Relaxed surfaces of BPO4 (I-4)

Miller indices refer to the conventional cell with roughly a = 4.3 Å, c = 6.6 Å. A slab's termination, or an adsorbate's site, needn't be the most stable one. Unless it was free, the lattice is the bulk crystal's, which may come from another functional.

A (100) slab (5 B, 20 O and 5 P atoms), relaxed in r2SCAN:
30
Lattice="4.3514 0 0 0 6.6598 0 0 0 24.5933" pbc="T T F"
O 3.748 5.869 6.781
O 1.268 4.217 7.4
P 0.008 5.072 7.817
B 2.116 3.585 8.257
O 3.409 3.929 8.458
O 1.605 2.519 8.99
O 0.583 5.78 9.091
O 3.303 0.803 9.507
P 2.194 1.636 10.127
B 0 6.619 10.09
O 1.048 0.81 10.698
O 2.781 2.498 11.247
O 3.74 5.833 11.178
O 1.124 4.136 11.691
B 2.176 3.322 12.297
P 0 4.989 12.297
O 3.227 4.136 12.902
O 1.57 2.498 13.347
O 0.612 5.833 13.415
O 3.303 0.81 13.896
P 2.158 1.636 14.466
B 0 6.619 14.504
O 1.048 0.803 15.086
O 3.768 5.78 15.502
O 2.747 2.519 15.603
O 0.943 3.929 16.136
B 2.235 3.585 16.336
P 4.344 5.072 16.776
O 3.084 4.217 17.194
O 0.604 5.869 17.813

A (100) slab (5 B, 20 O and 5 P atoms), relaxed in r2SCAN with the first 12 atoms held:
30
Lattice="4.3514 0 0 0 6.6598 0 0 0 24.0717" pbc="T T F"
B 0 0 10.121
P 2.176 1.665 10.121
O 1.05 0.82 10.725
O 2.779 2.51 11.246
O 3.748 5.84 11.171
O 1.125 4.15 11.693
B 2.176 3.33 12.297
P 0 4.995 12.297
O 3.226 4.15 12.9
O 1.572 2.51 13.347
O 0.604 5.84 13.422
O 3.301 0.82 13.869
O 3.829 5.908 6.785
O 1.365 4.268 7.339
O 3.345 2.907 7.406
P 0.165 5.145 7.798
B 2.139 3.333 7.99
O 3.598 3.914 8.517
O 1.557 2.544 9.011
O 0.625 5.819 9.111
O 3.297 0.823 9.521
P 2.161 1.644 14.457
B 4.339 6.626 14.501
O 1.049 0.813 15.086
O 3.754 5.806 15.508
O 2.758 2.521 15.596
O 0.94 3.936 16.1
B 2.233 3.607 16.301
P 0.023 5.134 16.833
O 3.065 4.236 17.187

A (112) slab (5 B, 20 O and 5 P atoms), relaxed in r2SCAN with the first 12 atoms held:
30
Lattice="4.5338 0 0 0 6.1538 0 0 0 24.9952" pbc="T T F"
O 4.342 5.838 11.34
O 2.058 1.907 11.396
O 3.842 3.393 11.881
O 1.629 4.246 11.86
B 2.446 3.077 12.184
P 0.179 4.615 12.184
O 2.254 2.761 13.6
O 4.504 4.984 13.656
O 1.753 0.316 14.141
O 4.075 1.17 14.12
B 0.358 0 14.444
P 2.624 1.538 14.444
O 3.944 5.877 6.778
O 1.212 4.184 7.32
O 3.423 3.419 7.485
P 4.294 4.742 7.606
B 2.133 3.406 7.928
O 1.783 2.657 9.035
O 4.188 4.962 9.161
O 1.418 0.277 9.645
O 3.73 1.174 9.607
P 2.28 1.495 9.935
B 0.006 6.123 9.917
O 0.179 5.866 15.845
O 2.392 2.024 15.894
B 2.827 3.297 16.317
O 4.173 3.47 16.349
O 1.961 4.296 16.567
P 0.463 4.747 16.882
O 0.219 5.091 18.261
